Relaxed point defects in Al4GeO8 (C2/m)

Each is one defect in a periodic cell, named by the atoms that it adds and removes. Nearby atoms may have rearranged, and its site needn't be the most stable one. Unless it was free, the lattice is the bulk crystal's, which may come from another functional.

One O vacancy (Al32Ge8O63, charge +2), loosely relaxed in r2SCAN:
103
Lattice="5.1898 -5.8218 -7.5281 -5.1898 -5.8218 7.5281 -6.5411 -5.8218 -7.5228" pbc="T T T"
Al -0.209 -10.033 -12.483
O -1.969 -10.254 -11.581
O 0.019 -8.752 -11.061
Al -1.814 -8.738 -10.262
Al -1.994 -11.642 -10.18
O -3.733 -11.643 -9.797
O -3.66 -8.763 -9.82
Al -4.668 -13.11 -9.667
Al -4.668 -10.176 -9.667
Al 1.227 -8.761 -9.728
O -1.345 -10.237 -9.239
O -1.428 -7.288 -9.202
O -5.55 -13.057 -8.151
O -5.55 -10.228 -8.151
O -5.449 -16 -8.094
O 0.494 -8.735 -8.121
O -5.448 -7.285 -8.094
Ge -0.579 -10.193 -7.532
Ge -0.645 -7.277 -7.528
O -1.72 -11.643 -6.983
O -1.764 -8.753 -6.976
O -1.789 -5.822 -6.94
O -5.813 -14.454 -5.932
O -5.821 -11.643 -5.86
O -5.814 -8.833 -5.931
O 0.145 -7.283 -5.859
O 0.164 -10.184 -5.847
O -5.69 -5.821 -5.764
Al -2.581 -11.643 -5.429
Al -2.601 -8.752 -5.427
Al -2.636 -5.822 -5.39
O -3.557 -13.084 -5.263
O -3.557 -10.203 -5.263
Al 3.268 -7.259 -5.339
Al 3.268 -4.383 -5.34
O -3.574 -7.296 -5.213
O -3.574 -4.348 -5.21
O 2.341 -8.708 -5.122
O 2.324 -5.821 -5.114
Al -5.399 -7.431 -4.956
Al -5.377 -13.062 -4.784
Al -5.378 -10.224 -4.784
Al 0.496 -8.737 -4.778
Al 0.475 -5.821 -4.795
O -1.368 -11.643 -4.092
O -1.38 -8.742 -4.11
O -7.158 -7.208 -4.052
O -1.384 -5.821 -4.097
O -7.237 -13.112 -4.046
O -7.237 -10.173 -4.045
O -5.175 -11.644 -3.482
O -5.172 -8.713 -3.534
O 0.69 -10.176 -3.434
O 0.64 -7.256 -3.432
O 0.64 -4.386 -3.432
Al -1.199 -10.203 -2.771
Al -1.203 -7.322 -2.848
Al -1.203 -4.319 -2.848
Al -7.026 -11.643 -2.728
Al -7.004 -8.726 -2.734
O -3.03 -13.111 -2.392
O -3.03 -10.175 -2.392
O -3.009 -7.269 -2.359
O -3.008 -4.375 -2.357
O -8.853 -11.643 -2.291
O -8.85 -8.702 -2.292
Al -3.941 -11.643 -2.164
Al -3.964 -8.704 -2.2
Al -9.793 -13.105 -2.13
Al -9.794 -10.182 -2.13
O -0.839 -11.643 -1.664
O -6.619 -10.176 -1.673
O -0.861 -8.739 -1.696
O -6.535 -7.226 -1.711
O -0.861 -2.902 -1.696
O -1.12 -5.82 -1.593
Al -3.023 -5.823 -1.377
O -4.72 -11.643 -0.58
O -4.697 -8.729 -0.593
O -4.547 -5.822 -0.495
Ge -0.018 -11.643 -0.014
Ge -5.835 -10.187 0
Ge -0.096 -8.722 -0.049
Ge -5.77 -7.272 -0.004
Ge -0.077 -5.821 0.029
Ge -0.095 -2.919 -0.049
O -1.122 -10.21 0.618
O -6.955 -8.712 0.552
O -1.257 -7.263 0.558
O -1.257 -4.378 0.558
O -1.123 -1.433 0.618
O -5.045 -10.182 1.669
O -5.027 -7.28 1.681
Al -7.792 -8.713 2.102
Al -1.942 -7.284 2.198
Al -1.941 -4.359 2.199
O -2.849 -8.756 2.405
O -2.864 -5.821 2.382
Al -4.695 -8.727 2.75
Al -4.691 -5.821 2.77
O -6.57 -8.722 3.418
O -4.5 -7.288 4.095
Al -6.389 -7.26 4.757

One O vacancy (Al32Ge8O63, charge +1, atomic moments summing to 0.4 μB), loosely relaxed in r2SCAN:
103
Lattice="5.1898 -5.8218 -7.5281 -5.1898 -5.8218 7.5281 -6.5411 -5.8218 -7.5228" pbc="T T T"
Al -0.209 -10.144 -12.374
O -2.039 -10.2 -11.591
O 0.01 -8.733 -11.036
Al -1.865 -11.644 -10.262
Al -1.827 -8.738 -10.269
O -3.669 -11.643 -9.824
O -3.665 -8.749 -9.826
Al -4.625 -13.095 -9.668
Al -4.625 -10.192 -9.669
Al 1.222 -8.758 -9.72
O -1.371 -10.215 -9.226
O -1.445 -7.283 -9.197
O -5.45 -15.997 -8.114
O -5.52 -13.054 -8.148
O -5.521 -10.231 -8.148
O 0.488 -8.729 -8.114
O -5.449 -7.289 -8.114
Ge -0.597 -10.193 -7.542
Ge -0.656 -7.275 -7.526
O -1.732 -11.643 -6.979
O -1.768 -8.749 -6.969
O -1.79 -5.822 -6.928
O -5.796 -14.518 -5.894
O -5.799 -11.644 -5.853
O 0.148 -10.185 -5.855
O -5.796 -8.768 -5.894
O 0.138 -7.282 -5.855
O -5.755 -5.821 -5.856
Al -2.588 -11.643 -5.425
Al -2.608 -8.744 -5.422
Al 3.251 -7.27 -5.367
Al -2.637 -5.822 -5.369
Al 3.251 -4.372 -5.368
O -3.554 -13.087 -5.253
O -3.555 -10.199 -5.253
O -3.565 -7.294 -5.219
O 2.314 -5.821 -5.153
O -3.565 -4.35 -5.218
O 2.321 -8.722 -5.146
Al -5.379 -13.088 -4.782
Al -5.379 -10.199 -4.783
Al 0.49 -8.74 -4.782
Al -5.399 -7.32 -4.847
Al 0.48 -5.821 -4.791
O -1.373 -11.642 -4.093
O -1.376 -8.74 -4.105
O -7.229 -7.265 -4.062
O -1.373 -5.821 -4.08
O -7.242 -13.103 -4.049
O -7.243 -10.184 -4.049
O -5.175 -11.644 -3.479
O -5.18 -8.732 -3.508
O 0.686 -10.181 -3.447
O 0.658 -7.251 -3.427
O 0.658 -4.39 -3.427
Al -1.196 -10.197 -2.766
Al -1.182 -7.325 -2.829
Al -1.182 -4.315 -2.83
Al -7.028 -11.644 -2.735
Al -7.017 -8.728 -2.741
O -3.026 -13.111 -2.383
O -3.026 -10.174 -2.383
O -8.863 -11.644 -2.309
O -8.855 -8.716 -2.297
O -2.985 -7.291 -2.345
O -2.985 -4.351 -2.344
Al -3.943 -11.643 -2.166
Al -3.969 -8.705 -2.192
Al -9.802 -13.105 -2.141
Al -9.802 -10.183 -2.14
O -0.836 -11.643 -1.677
O -6.636 -10.182 -1.669
O -0.832 -8.738 -1.69
O -6.563 -7.25 -1.697
O -0.832 -2.903 -1.69
O -1.116 -5.82 -1.581
Al -3.048 -5.821 -1.415
O -4.726 -11.643 -0.581
O -4.703 -8.735 -0.586
O -4.556 -5.821 -0.504
Ge -0.03 -11.644 -0.02
Ge -5.846 -10.19 0.002
Ge -0.063 -8.735 -0.026
Ge -5.788 -7.27 -0.014
Ge -0.056 -5.821 0.033
Ge -0.062 -2.906 -0.027
O -1.157 -10.19 0.581
O -6.957 -8.715 0.56
O -1.221 -7.267 0.572
O -1.22 -4.375 0.572
O -1.158 -1.453 0.581
O -5.053 -10.182 1.673
O -5.042 -7.278 1.673
Al -7.799 -8.721 2.106
Al -1.94 -7.283 2.193
Al -1.94 -4.359 2.193
O -2.869 -8.742 2.382
O -2.87 -5.821 2.363
Al -4.7 -8.724 2.745
Al -4.701 -5.821 2.759
O -6.566 -8.723 3.422
O -4.504 -7.282 4.08
Al -6.386 -7.266 4.762

One Al vacancy (Al31Ge8O64, charge -3), loosely relaxed in r2SCAN:
103
Lattice="5.1898 -5.8218 -7.5281 -5.1898 -5.8218 7.5281 -6.5411 -5.8218 -7.5228" pbc="T T T"
Al -0.217 -10.204 -12.329
O -2.07 -10.168 -11.608
O -0.02 -8.73 -10.976
Al -1.737 -11.644 -10.252
Al -1.826 -8.734 -10.269
O -3.651 -11.643 -9.864
O -3.675 -8.714 -9.869
Al -4.582 -13.097 -9.678
Al -4.582 -10.19 -9.679
Al 1.258 -8.87 -9.694
O -1.516 -10.173 -9.192
O -1.468 -7.28 -9.224
O -5.443 -16.021 -8.121
O -5.372 -13.123 -8.094
O -5.372 -10.164 -8.095
O 0.446 -8.75 -8.125
O -5.444 -7.266 -8.121
Ge -6.486 -11.643 -7.499
Ge -0.642 -10.226 -7.539
Ge -0.709 -7.241 -7.51
O -1.738 -5.822 -7.008
O -1.867 -11.644 -6.927
O -1.798 -8.716 -6.925
O -5.747 -14.558 -5.865
O -5.678 -11.644 -5.85
O -5.747 -8.73 -5.865
O 0.164 -7.292 -5.856
O -5.848 -5.823 -5.898
O 0.116 -10.185 -5.825
Al -2.637 -11.644 -5.373
Al -2.61 -8.597 -5.356
Al 3.23 -7.275 -5.37
Al 3.23 -4.368 -5.371
O -3.521 -13.154 -5.175
O -3.521 -10.134 -5.175
O 2.323 -8.751 -5.18
O 2.298 -5.822 -5.184
O -3.603 -7.222 -5.017
O -3.603 -4.422 -5.015
Al -5.338 -13.12 -4.752
Al -5.338 -10.167 -4.752
Al 0.474 -8.731 -4.78
Al -5.406 -7.263 -4.799
Al 0.384 -5.821 -4.795
O -7.226 -13.08 -4.084
O -1.401 -11.644 -4.055
O -7.226 -10.208 -4.084
O -1.333 -8.735 -4.073
O -7.259 -7.298 -4.08
O -1.347 -5.821 -3.954
Al -3.273 -5.823 -3.761
O -5.198 -5.822 -3.565
O -5.141 -11.644 -3.466
O 0.684 -10.207 -3.437
O -5.21 -8.736 -3.448
O 0.719 -7.298 -3.441
O 0.718 -4.345 -3.441
Al -1.204 -10.167 -2.77
Al -7.014 -11.644 -2.737
Al -7.017 -8.732 -2.741
Al -1.134 -7.263 -2.721
Al -1.133 -4.38 -2.72
O -2.938 -7.22 -2.505
O -2.938 -4.423 -2.507
O -3.021 -13.154 -2.345
O -8.865 -11.644 -2.34
O -3.021 -10.133 -2.346
O -8.865 -8.752 -2.341
Al -3.932 -8.596 -2.166
Al -9.808 -13.093 -2.147
Al -3.905 -11.643 -2.148
Al -9.808 -10.195 -2.147
O -0.864 -11.644 -1.671
O -6.658 -10.186 -1.696
O -0.795 -8.73 -1.656
O -6.707 -7.293 -1.664
O -0.795 -2.913 -1.655
O -0.695 -5.822 -1.623
O -4.676 -11.643 -0.594
O -4.743 -8.714 -0.597
O -4.803 -5.822 -0.514
Ge -0.056 -11.643 -0.023
Ge -5.899 -10.224 0.018
Ge -0.001 -8.733 0.001
Ge -5.832 -7.24 -0.01
Ge -0.001 -2.912 0.001
O -1.17 -10.164 0.574
O -6.988 -8.75 0.603
O -1.098 -7.266 0.6
O -1.099 -4.378 0.601
O -1.169 -1.48 0.575
O -5.025 -10.173 1.671
O -5.073 -7.279 1.703
Al -7.799 -8.869 2.172
Al -1.924 -7.27 2.155
Al -1.924 -4.373 2.155
O -2.866 -8.714 2.348
O -2.867 -5.822 2.348
Al -4.715 -8.733 2.748
Al -4.718 -5.821 2.744
O -6.522 -8.73 3.455
O -4.506 -7.257 4.091
Al -6.394 -7.298 4.759

One Al vacancy (Al31Ge8O64, charge -2, atomic moments summing to 0.8 μB), loosely relaxed in r2SCAN:
103
Lattice="5.1898 -5.8218 -7.5281 -5.1898 -5.8218 7.5281 -6.5411 -5.8218 -7.5228" pbc="T T T"
Al -0.218 -10.204 -12.333
O -2.073 -10.169 -11.602
O -0.023 -8.726 -10.969
Al -1.754 -11.644 -10.28
Al -1.828 -8.734 -10.275
O -3.648 -11.644 -9.861
O -3.667 -8.719 -9.861
Al -4.585 -13.096 -9.674
Al -4.585 -10.191 -9.674
Al 1.265 -8.866 -9.701
O -1.493 -10.189 -9.189
O -1.474 -7.272 -9.207
O -5.442 -16.02 -8.121
O -5.373 -13.122 -8.091
O -5.373 -10.165 -8.092
O 0.451 -8.756 -8.124
O -5.442 -7.267 -8.121
Ge -6.488 -11.644 -7.498
Ge -0.686 -10.192 -7.52
Ge -0.667 -7.269 -7.528
O -1.743 -5.822 -7.026
O -1.856 -11.644 -6.929
O -1.804 -8.708 -6.925
O -5.749 -14.558 -5.861
O -5.75 -8.73 -5.862
O 0.142 -7.277 -5.86
O -5.849 -5.822 -5.894
O -5.683 -11.644 -5.846
O 0.122 -10.194 -5.843
Al -2.639 -11.644 -5.367
Al 3.233 -7.275 -5.375
Al 3.232 -4.369 -5.375
Al -2.617 -8.599 -5.347
O -3.521 -13.152 -5.177
O -3.522 -10.136 -5.178
O 2.315 -8.747 -5.187
O 2.296 -5.822 -5.188
O -3.601 -7.218 -5.017
O -3.601 -4.426 -5.017
Al -5.342 -13.12 -4.755
Al -5.343 -10.167 -4.756
Al 0.476 -8.73 -4.774
Al -5.408 -7.262 -4.805
Al 0.401 -5.821 -4.77
O -7.232 -13.084 -4.076
O -1.394 -11.644 -4.061
O -7.232 -10.204 -4.076
O -1.329 -8.74 -4.081
O -7.263 -7.297 -4.074
O -1.345 -5.821 -3.96
Al -3.272 -5.822 -3.76
O -5.198 -5.822 -3.56
O -5.147 -11.644 -3.46
O 0.69 -10.204 -3.446
O -5.213 -8.74 -3.441
O 0.721 -7.297 -3.446
O 0.721 -4.347 -3.447
Al -7.019 -11.644 -2.752
Al -1.199 -10.167 -2.766
Al -7.018 -8.732 -2.746
Al -1.135 -7.261 -2.717
Al -1.134 -4.382 -2.717
O -2.942 -7.217 -2.503
O -2.942 -4.426 -2.504
O -3.02 -13.152 -2.344
O -8.862 -11.644 -2.337
O -3.02 -10.135 -2.345
O -8.857 -8.746 -2.333
Al -3.902 -11.643 -2.155
Al -3.926 -8.599 -2.173
Al -9.805 -13.095 -2.146
Al -9.805 -10.192 -2.146
O -0.858 -11.643 -1.675
O -6.664 -10.194 -1.679
O -0.793 -8.73 -1.66
O -6.684 -7.277 -1.66
O -0.793 -2.914 -1.659
O -0.694 -5.822 -1.627
O -4.683 -11.643 -0.593
O -4.739 -8.709 -0.596
O -4.8 -5.822 -0.494
Ge -0.054 -11.644 -0.023
Ge -5.857 -10.196 -0.001
Ge -0.001 -8.733 0.001
Ge -5.876 -7.273 0.009
Ge -0.001 -2.911 0.001
O -1.169 -10.165 0.571
O -6.993 -8.758 0.603
O -1.1 -7.267 0.6
O -1.1 -4.377 0.6
O -1.169 -1.479 0.571
O -5.047 -10.188 1.668
O -5.068 -7.271 1.685
Al -7.806 -8.867 2.181
Al -1.926 -7.273 2.153
Al -1.926 -4.37 2.153
O -2.874 -8.719 2.34
O -2.869 -5.822 2.344
Al -4.713 -8.734 2.754
Al -4.713 -5.821 2.759
O -6.518 -8.725 3.448
O -4.499 -7.261 4.082
Al -6.389 -7.298 4.763

One Ge vacancy (Al32Ge7O64, charge -4), loosely relaxed in r2SCAN:
103
Lattice="5.1898 -5.8218 -7.5281 -5.1898 -5.8218 7.5281 -6.5411 -5.8218 -7.5228" pbc="T T T"
Al -0.232 -10.227 -12.381
O -2.059 -10.174 -11.563
O 0.006 -8.712 -10.955
Al -1.837 -11.643 -10.294
Al -1.856 -8.736 -10.294
O -3.667 -11.643 -9.857
O -3.659 -8.738 -9.928
Al -4.612 -13.111 -9.654
Al -4.613 -10.175 -9.654
Al 1.255 -8.731 -9.691
O -1.487 -10.182 -9.171
O -1.486 -7.275 -9.183
O -5.212 -15.72 -8.079
O -5.42 -13.039 -8.11
O -5.419 -10.245 -8.11
O 0.448 -8.728 -8.121
O -5.212 -7.565 -8.079
Ge -0.675 -10.186 -7.527
Ge -0.675 -7.275 -7.526
O -1.812 -11.643 -6.956
O -1.799 -8.728 -6.933
O -1.8 -5.82 -6.933
O 0.136 -10.182 -5.881
O 0.135 -7.275 -5.87
O -5.764 -14.53 -5.811
O -5.709 -11.643 -5.828
O -5.763 -8.757 -5.81
O -5.805 -5.822 -5.757
Al -2.615 -11.643 -5.386
Al -2.605 -8.731 -5.362
Al 3.295 -7.282 -5.419
Al -2.635 -5.821 -5.376
Al 3.294 -4.359 -5.419
O -3.543 -13.101 -5.191
O -3.543 -10.185 -5.191
O -3.54 -7.285 -5.165
O 2.341 -5.821 -5.187
O -3.539 -4.357 -5.164
O 2.308 -8.738 -5.124
Al -5.421 -7.238 -4.854
Al -5.392 -13.102 -4.777
Al -5.392 -10.185 -4.776
Al 0.506 -8.736 -4.758
Al 0.526 -5.82 -4.777
O -1.359 -11.643 -4.161
O -7.237 -13.078 -4.058
O -7.237 -10.208 -4.058
O -1.357 -8.712 -4.098
O -1.372 -5.82 -4.098
O -7.249 -7.289 -4.036
O 0.708 -10.174 -3.489
O 0.697 -7.255 -3.466
O 0.697 -4.385 -3.467
O -5.168 -11.643 -3.428
O -5.184 -8.75 -3.427
O -5.181 -5.819 -3.364
Al -7.046 -8.726 -2.767
Al -7.066 -11.643 -2.748
Al -1.119 -10.225 -2.671
Al -1.149 -7.278 -2.75
Al -1.148 -4.362 -2.748
O -3.001 -13.107 -2.362
O -3.001 -10.178 -2.362
O -8.848 -8.726 -2.4
O -8.881 -11.643 -2.337
O -2.998 -7.278 -2.335
O -2.997 -4.362 -2.335
Al -3.935 -8.731 -2.163
Al -9.834 -13.104 -2.106
Al -3.905 -11.642 -2.149
Al -9.835 -10.181 -2.105
Al -3.925 -5.82 -2.139
O -0.738 -11.643 -1.767
O -6.675 -10.188 -1.655
O -0.778 -8.706 -1.715
O -0.831 -5.821 -1.697
O -0.777 -2.934 -1.714
O -6.675 -7.281 -1.644
O -4.74 -11.643 -0.592
O -4.741 -8.734 -0.592
O -4.728 -5.82 -0.569
Ge -5.864 -10.188 0.001
Ge -0.001 -8.857 -0.002
Ge -5.865 -7.277 0.002
Ge 0 -5.82 -0.001
Ge 0 -2.786 0
O -1.33 -9.898 0.554
O -6.988 -8.735 0.595
O -1.12 -7.218 0.585
O -1.122 -4.425 0.585
O -1.33 -1.745 0.554
O -5.053 -7.281 1.647
O -5.054 -10.188 1.658
Al -1.928 -7.289 2.129
Al -1.928 -4.352 2.129
Al -7.795 -8.732 2.166
O -2.873 -5.821 2.333
O -2.882 -8.725 2.404
Al -4.684 -8.726 2.77
Al -4.703 -5.82 2.769
O -6.546 -8.751 3.43
O -4.482 -7.288 4.039
Al -6.309 -7.237 4.857

One Ge vacancy (Al32Ge7O64, charge -3, atomic moments summing to 0.8 μB), loosely relaxed in r2SCAN:
103
Lattice="5.1898 -5.8218 -7.5281 -5.1898 -5.8218 7.5281 -6.5411 -5.8218 -7.5228" pbc="T T T"
Al -0.217 -10.2 -12.357
O -2.048 -10.188 -11.587
O 0.015 -8.715 -10.958
Al -1.842 -11.643 -10.291
Al -1.849 -8.734 -10.293
O -3.669 -11.642 -9.864
O -3.656 -8.743 -9.927
Al -4.614 -13.107 -9.658
Al -4.615 -10.178 -9.658
Al 1.261 -8.728 -9.682
O -1.48 -10.185 -9.183
O -1.48 -7.276 -9.186
O -5.227 -15.742 -8.073
O -5.42 -13.049 -8.11
O -5.42 -10.236 -8.109
O 0.45 -8.73 -8.115
O -5.225 -7.543 -8.073
Ge -0.675 -10.185 -7.527
Ge -0.676 -7.276 -7.526
O -1.806 -11.643 -6.948
O -1.802 -8.73 -6.938
O -1.801 -5.821 -6.94
O 0.129 -10.185 -5.871
O 0.13 -7.276 -5.867
O -5.761 -14.529 -5.814
O -5.715 -11.643 -5.834
O -5.76 -8.756 -5.814
O -5.808 -5.82 -5.781
Al -2.609 -11.643 -5.376
Al -2.612 -8.728 -5.371
Al 3.278 -7.286 -5.423
Al -2.617 -5.821 -5.378
Al 3.278 -4.355 -5.422
O -3.54 -13.1 -5.184
O -3.54 -10.186 -5.184
O -3.548 -7.274 -5.183
O 2.336 -5.821 -5.19
O -3.548 -4.368 -5.183
O 2.305 -8.743 -5.126
Al -5.388 -13.097 -4.778
Al -5.388 -10.189 -4.777
Al 0.498 -8.735 -4.759
Al -5.407 -7.263 -4.83
Al 0.52 -5.821 -4.778
O -7.235 -13.082 -4.059
O -1.362 -11.643 -4.124
O -7.235 -10.203 -4.06
O -1.366 -8.713 -4.096
O -7.238 -7.275 -4.059
O -1.372 -5.82 -4.092
O 0.696 -10.188 -3.464
O 0.695 -7.26 -3.465
O 0.695 -4.381 -3.466
O -5.168 -11.643 -3.434
O -5.175 -8.748 -3.43
O -5.178 -5.82 -3.401
Al -7.039 -8.728 -2.765
Al -7.06 -11.642 -2.747
Al -1.135 -10.199 -2.695
Al -1.153 -7.274 -2.748
Al -1.152 -4.367 -2.748
O -8.846 -8.72 -2.399
O -2.994 -13.096 -2.343
O -8.876 -11.642 -2.335
O -2.994 -10.189 -2.343
O -3.001 -7.278 -2.341
O -3 -4.364 -2.341
Al -3.929 -8.735 -2.155
Al -9.818 -13.108 -2.103
Al -3.924 -11.643 -2.147
Al -9.818 -10.177 -2.102
Al -3.931 -5.82 -2.148
O -0.736 -11.643 -1.737
O -6.67 -10.187 -1.658
O -0.781 -8.706 -1.711
O -6.669 -7.278 -1.655
O -0.826 -5.821 -1.691
O -0.779 -2.935 -1.711
O -4.74 -11.643 -0.585
O -4.739 -8.733 -0.587
O -4.734 -5.82 -0.577
Ge -5.865 -10.188 0.001
Ge 0 -8.834 -0.002
Ge -5.865 -7.278 0.002
Ge 0.001 -5.821 -0.001
Ge 0.002 -2.807 -0.001
O -1.315 -9.921 0.548
O -1.312 -1.721 0.549
O -6.991 -8.734 0.59
O -1.12 -7.228 0.585
O -1.12 -4.414 0.585
O -5.06 -10.186 1.661
O -5.06 -7.278 1.657
Al -1.926 -7.286 2.133
Al -1.926 -4.355 2.133
Al -7.801 -8.736 2.157
O -2.871 -5.821 2.339
O -2.884 -8.72 2.402
Al -4.691 -8.728 2.768
Al -4.699 -5.82 2.766
O -6.555 -8.75 3.432
O -4.493 -7.274 4.063
Al -6.325 -7.264 4.833

One interstitial O atom (Al32Ge8O65, charge -2), loosely relaxed in r2SCAN:
105
Lattice="5.1898 -5.8218 -7.5281 -5.1898 -5.8218 7.5281 -6.5411 -5.8218 -7.5228" pbc="T T T"
Al -0.164 -10.172 -12.215
O -2.035 -10.206 -11.589
O 0.031 -8.718 -10.881
Al -1.851 -11.699 -10.287
Al -1.819 -8.756 -10.25
O -3.703 -11.659 -9.919
O -3.681 -8.743 -9.898
Al -4.629 -13.102 -9.731
Al -4.591 -10.198 -9.677
Al 1.426 -8.574 -9.455
O -1.619 -10.241 -9.159
O -1.605 -7.28 -9.159
O 2.018 -7.279 -8.168
O -5.366 -16.005 -8.094
O -5.376 -13.101 -8.112
O -5.366 -10.197 -8.094
O 0.231 -8.812 -8.129
O -5.326 -7.279 -8.088
Ge -6.49 -14.556 -7.49
Ge -6.49 -11.646 -7.49
Ge -0.78 -10.215 -7.515
Ge -6.471 -8.717 -7.48
Ge -0.788 -7.278 -7.532
Ge -6.471 -5.841 -7.479
O -1.825 -11.659 -6.88
O -1.887 -8.719 -6.871
O -1.89 -5.841 -6.871
Al 2.419 -7.278 -6.467
O 0.075 -10.187 -5.858
O 0.205 -7.28 -5.933
O -5.739 -14.558 -5.804
O -5.738 -11.644 -5.804
O -5.649 -8.768 -5.828
O -5.649 -5.79 -5.829
O 2.249 -8.719 -5.406
O 2.249 -5.84 -5.403
Al 3.295 -4.451 -5.38
O -3.579 -13.101 -5.323
Al -2.6 -11.671 -5.291
Al -2.661 -8.735 -5.3
Al -2.661 -5.823 -5.3
O -3.526 -10.221 -5.087
O -3.572 -7.279 -5.07
O -3.526 -4.337 -5.086
Al 0.483 -8.754 -4.783
Al 0.482 -5.805 -4.784
Al -5.344 -13.101 -4.689
Al -5.353 -10.208 -4.686
Al -5.456 -7.279 -4.731
O -1.279 -11.612 -4.082
O -7.225 -10.174 -4.061
O -7.227 -13.101 -4.047
O -1.377 -8.724 -4.039
O -7.108 -7.279 -3.955
O -1.377 -5.835 -4.038
O 0.728 -10.166 -3.472
O 0.67 -7.279 -3.497
O 0.728 -4.393 -3.472
O -5.158 -11.663 -3.352
O -5.128 -8.792 -3.386
O -5.128 -5.766 -3.385
O -2.938 -13.101 -2.892
Al -7.041 -8.682 -2.759
Al -7.008 -11.624 -2.721
Al -1.135 -10.203 -2.721
Al -1.164 -7.28 -2.718
Al -1.134 -4.355 -2.721
O -8.871 -11.639 -2.37
O -8.892 -8.722 -2.392
Al -9.775 -13.102 -2.157
O -2.943 -10.245 -2.213
O -2.99 -7.28 -2.247
O -2.943 -4.313 -2.213
Al -9.78 -10.183 -2.149
Al -3.913 -8.783 -2.089
Al -3.912 -5.777 -2.089
Al -3.763 -11.806 -1.925
O -0.718 -11.667 -1.667
O -0.744 -8.738 -1.653
O -0.745 -5.821 -1.653
O -0.718 -2.891 -1.667
O -6.809 -10.138 -1.632
O -6.705 -7.279 -1.584
O -4.959 -11.567 -0.602
O -4.775 -8.746 -0.555
O -4.774 -5.814 -0.555
Ge -5.971 -10.167 0.014
Ge -5.877 -7.28 0.029
O -1.074 -10.208 0.581
O -7.016 -8.722 0.647
O -1.094 -7.28 0.59
O -1.073 -4.35 0.581
O -0.991 -1.458 0.654
O -5.115 -10.193 1.669
O -5.025 -7.279 1.665
Al -1.894 -4.286 2.148
Al -7.789 -8.71 2.237
Al -1.902 -7.279 2.165
O -2.826 -8.77 2.307
O -2.827 -5.788 2.307
Al -4.663 -8.752 2.722
Al -4.664 -5.807 2.723
O -6.468 -8.768 3.446
O -4.444 -7.28 4.043
Al -6.294 -7.279 4.735

One interstitial O atom (Al32Ge8O65, charge -1, atomic moments summing to 0.9 μB), loosely relaxed in r2SCAN:
105
Lattice="5.1898 -5.8218 -7.5281 -5.1898 -5.8218 7.5281 -6.5411 -5.8218 -7.5228" pbc="T T T"
Al -0.164 -10.18 -12.231
O -2.025 -10.194 -11.595
O 0.034 -8.71 -10.878
Al -1.847 -11.7 -10.292
Al -1.835 -8.759 -10.256
O -3.695 -11.655 -9.931
O -3.68 -8.744 -9.904
Al -4.618 -13.101 -9.741
Al -4.59 -10.2 -9.684
Al 1.335 -8.645 -9.504
O -1.606 -10.235 -9.163
O -1.607 -7.279 -9.168
O 1.949 -7.279 -8.186
O -5.36 -16.007 -8.098
O -5.37 -13.101 -8.121
O -5.36 -10.195 -8.099
O 0.229 -8.801 -8.119
O -5.332 -7.279 -8.09
Ge -6.478 -14.556 -7.493
Ge -6.479 -11.646 -7.494
Ge -0.789 -10.22 -7.514
Ge -6.465 -8.726 -7.484
Ge -0.827 -7.279 -7.527
Ge -6.465 -5.833 -7.483
O -1.843 -11.666 -6.889
O -1.896 -8.717 -6.868
O -1.895 -5.842 -6.868
Al 2.442 -7.279 -6.421
O 0.232 -7.279 -5.957
O 0.054 -10.19 -5.857
O -5.702 -14.552 -5.812
O -5.702 -11.651 -5.812
O -5.655 -8.759 -5.834
O -5.655 -5.799 -5.834
O 2.249 -8.731 -5.409
O 2.25 -5.828 -5.409
Al 3.302 -4.44 -5.384
Al -2.584 -11.654 -5.296
Al -2.664 -8.732 -5.292
Al -2.664 -5.828 -5.292
O -3.533 -13.101 -5.149
O -3.525 -10.218 -5.082
O -3.578 -7.28 -5.067
O -3.524 -4.341 -5.082
Al 0.479 -8.757 -4.781
Al 0.48 -5.802 -4.781
Al -5.358 -13.101 -4.698
Al -5.354 -10.2 -4.703
Al -5.456 -7.279 -4.731
O -7.221 -13.1 -4.055
O -1.288 -11.626 -4.064
O -7.216 -10.186 -4.067
O -1.372 -8.721 -4.042
O -7.112 -7.279 -3.965
O -1.372 -5.838 -4.041
O 0.724 -10.171 -3.476
O 0.676 -7.28 -3.507
O 0.724 -4.388 -3.476
O -5.129 -8.796 -3.39
O -5.129 -5.763 -3.39
O -5.156 -11.67 -3.35
Al -7.036 -8.68 -2.764
O -2.897 -13.101 -2.724
Al -7.025 -11.621 -2.727
Al -1.134 -10.201 -2.716
Al -1.159 -7.28 -2.715
Al -1.134 -4.358 -2.716
O -8.87 -11.636 -2.375
O -8.884 -8.725 -2.402
Al -9.762 -13.101 -2.151
Al -9.78 -10.18 -2.155
O -2.952 -10.235 -2.216
O -2.985 -7.28 -2.247
O -2.952 -4.324 -2.217
Al -3.919 -8.767 -2.087
Al -3.918 -5.792 -2.087
Al -3.854 -11.735 -1.976
O -0.718 -11.665 -1.663
O -0.738 -8.738 -1.655
O -0.739 -5.821 -1.655
O -0.718 -2.894 -1.663
O -6.795 -10.145 -1.635
O -6.693 -7.279 -1.592
O -4.96 -11.579 -0.59
O -4.775 -8.747 -0.548
O -4.775 -5.811 -0.548
Ge -5.978 -10.16 0.014
Ge -5.878 -7.279 0.024
O -1.065 -10.201 0.581
O -7.032 -8.715 0.64
O -1.075 -7.28 0.591
O -1.065 -4.358 0.58
O -1.02 -1.457 0.608
O -5.135 -10.19 1.671
O -5.041 -7.279 1.67
Al -1.889 -4.296 2.143
Al -7.774 -8.727 2.232
Al -1.903 -7.279 2.155
O -2.829 -8.767 2.301
O -2.829 -5.792 2.301
Al -4.658 -8.753 2.719
Al -4.659 -5.805 2.719
O -6.478 -8.754 3.464
O -4.432 -7.28 4.044
Al -6.225 -7.279 4.736
